Relaxed structures: F-43m InSb(110) on R-3m RbLaO2(10-14)

3 cells of InSb(110) on 3 of RbLaO2(10-14), with [1-1-2] along [20-2-1]; the film is strained by −1.2% and −2.6% in the plane and +1.7% along its normal. The learned potential PET-MAD placed the film on the substrate, for up to three pairs of terminations. DFT then relaxed up to 6 Å on each side of the interface, with the rest of the substrate held and the rest of the film rigid, and the same atoms of each slab alone.

The interface (30 In, 21 La, 42 O, 21 Rb and 30 Sb atoms), relaxed in r2SCAN+rVV10:
144
Lattice="0 7.7844 0 -11.1671 0 0 0 0 56" pbc="T T F"
Rb -11.164 4.903 7.537
Rb -7.441 4.903 7.537
Rb -3.719 4.903 7.537
O -9.307 7.276 7.739
O -5.585 7.276 7.739
O -1.862 7.276 7.739
La -7.446 0.943 7.854
La -3.724 0.943 7.854
La -0.002 0.943 7.854
O -9.306 2.611 8.037
O -5.584 2.611 8.037
O -1.861 2.611 8.037
O -11.164 1.218 10.179
O -7.442 1.218 10.179
O -3.72 1.218 10.179
La -9.309 2.841 10.405
La -5.586 2.841 10.405
La -1.864 2.841 10.405
Rb -9.303 6.656 10.473
Rb -5.58 6.656 10.473
Rb -1.858 6.656 10.473
O -7.444 4.396 10.684
O -3.722 4.396 10.684
O 0 4.396 10.684
O -9.306 2.97 12.896
O -5.583 2.97 12.896
O -1.861 2.97 12.896
Rb -7.445 0.664 13.134
Rb -3.722 0.664 13.134
Rb 0 0.664 13.134
La -7.445 4.557 13.134
La -3.722 4.557 13.134
La 0 4.557 13.134
O -9.306 6.144 13.372
O -5.583 6.144 13.372
O -1.861 6.144 13.372
O -7.445 4.75 15.584
O -3.722 4.75 15.584
O 0 4.75 15.584
Rb -9.306 2.445 15.822
Rb -5.583 2.445 15.822
Rb -1.861 2.445 15.822
La -9.306 6.337 15.822
La -5.583 6.337 15.822
La -1.861 6.337 15.822
O -7.445 0.139 16.06
O -3.722 0.139 16.06
O 0 0.139 16.06
O -9.306 6.53 18.271
O -5.583 6.53 18.271
O -1.861 6.53 18.271
La -7.445 0.332 18.509
La -3.722 0.332 18.509
La 0 0.332 18.509
Rb -7.445 4.224 18.509
Rb -3.722 4.224 18.509
Rb 0 4.224 18.509
O -9.306 1.919 18.747
O -5.583 1.919 18.747
O -1.861 1.919 18.747
O -7.441 0.492 20.967
O -3.727 0.505 20.976
O -0.01 0.534 20.957
Rb -1.851 5.991 21.14
La -9.312 2.079 21.218
La -5.597 2.103 21.221
La -1.858 2.061 21.227
Rb -9.325 5.985 21.168
Rb -5.578 6.02 21.206
O -3.74 3.708 21.531
O -0.011 3.67 21.477
O -7.434 3.72 21.575
O -5.578 2.316 23.54
O -9.309 2.253 23.58
O -1.873 2.289 23.669
La -0.004 3.985 23.808
O -9.265 5.342 23.834
O -1.935 5.359 23.752
La -3.679 3.808 23.88
Rb -7.551 7.677 23.934
Rb -3.668 0.036 24.048
La -7.53 3.763 23.96
Rb -0.007 0.063 24.283
O -5.585 5.192 24.858
In -5.108 5.731 26.823
Sb -2.162 5.752 26.754
Sb -5.92 0.682 26.969
Sb -9.635 3.076 26.984
In -1.177 3.312 27.667
In -8.568 0.637 27.796
Sb -5.961 4.389 29.299
In -1.559 6.677 29.347
Sb -2.379 1.597 29.497
In -5.196 1.694 29.474
In -8.758 4.175 29.462
Sb -9.886 6.746 29.552
In -8.869 0.325 31.8
Sb -6.066 0.365 31.801
In -1.424 2.92 31.8
Sb -9.788 2.96 31.801
In -5.146 5.515 31.8
Sb -2.343 5.555 31.801
In -5.146 1.622 34.147
Sb -2.343 1.663 34.148
In -8.869 4.217 34.147
Sb -6.066 4.258 34.148
In -1.424 6.812 34.147
Sb -9.788 6.852 34.148
In -8.869 0.325 36.493
Sb -6.066 0.365 36.494
In -1.424 2.92 36.493
Sb -9.788 2.96 36.494
In -5.146 5.515 36.493
Sb -2.343 5.555 36.494
In -5.146 1.622 38.839
Sb -2.343 1.663 38.84
In -8.869 4.217 38.839
Sb -6.066 4.258 38.84
In -1.424 6.812 38.839
Sb -9.788 6.852 38.84
In -8.869 0.325 41.186
Sb -6.066 0.365 41.187
In -1.424 2.92 41.186
Sb -9.788 2.96 41.187
In -5.146 5.515 41.186
Sb -2.343 5.555 41.187
In -5.146 1.622 43.532
Sb -2.343 1.663 43.533
In -8.869 4.217 43.532
Sb -6.066 4.258 43.533
In -1.424 6.812 43.532
Sb -9.788 6.852 43.533
Sb -6.088 0.325 45.837
Sb -9.81 2.92 45.837
Sb -2.365 5.515 45.837
In -8.899 0.271 45.946
In -1.455 2.865 45.946
In -5.177 5.46 45.946
In -4.871 2.016 47.676
In -8.594 4.611 47.676
In -1.149 7.206 47.676
Sb -2.215 1.855 48.503
Sb -5.937 4.449 48.503
Sb -9.66 7.044 48.503

The strained slab of F-43m InSb(110) alone (30 In and 30 Sb atoms), relaxed in r2SCAN+rVV10:
60
Lattice="0 7.7844 0 -11.1671 0 0 0 0 35.84" pbc="T T F"
Sb -5.995 0.55 7.072
Sb -9.718 3.144 7.072
Sb -2.273 5.739 7.072
In -8.657 0.703 7.907
In -1.213 3.297 7.907
In -4.935 5.892 7.907
In -5.247 1.545 9.628
In -8.969 4.14 9.628
In -1.525 6.735 9.628
Sb -2.433 1.605 9.756
Sb -6.156 4.2 9.756
Sb -9.878 6.794 9.756
In -8.928 0.316 12.053
Sb -6.125 0.356 12.054
In -1.484 2.91 12.053
Sb -9.847 2.951 12.054
In -5.206 5.505 12.053
Sb -2.403 5.545 12.054
In -5.206 1.613 14.4
Sb -2.403 1.653 14.401
In -8.928 4.208 14.4
Sb -6.125 4.248 14.401
Sb -9.847 6.843 14.401
In -1.484 6.803 14.4
In -8.928 0.316 16.746
Sb -6.125 0.356 16.747
In -1.484 2.91 16.746
Sb -9.847 2.951 16.747
In -5.206 5.505 16.746
Sb -2.403 5.545 16.747
In -5.206 1.613 19.093
Sb -2.403 1.653 19.093
In -8.928 4.208 19.093
Sb -6.125 4.248 19.093
Sb -9.847 6.843 19.093
In -1.484 6.803 19.093
In -8.928 0.316 21.439
Sb -6.125 0.356 21.44
In -1.484 2.91 21.439
Sb -9.847 2.951 21.44
In -5.206 5.505 21.439
Sb -2.403 5.545 21.44
In -5.206 1.613 23.785
Sb -2.403 1.653 23.786
In -8.928 4.208 23.785
Sb -6.125 4.248 23.786
Sb -9.847 6.843 23.786
In -1.484 6.803 23.785
Sb -6.147 0.316 26.09
Sb -9.869 2.91 26.09
Sb -2.425 5.505 26.09
In -8.959 0.261 26.199
In -1.514 2.856 26.199
In -5.236 5.451 26.199
In -4.931 2.006 27.93
In -8.653 4.601 27.93
In -1.208 7.196 27.93
Sb -2.274 1.845 28.756
Sb -5.997 4.44 28.756
Sb -9.719 7.035 28.756
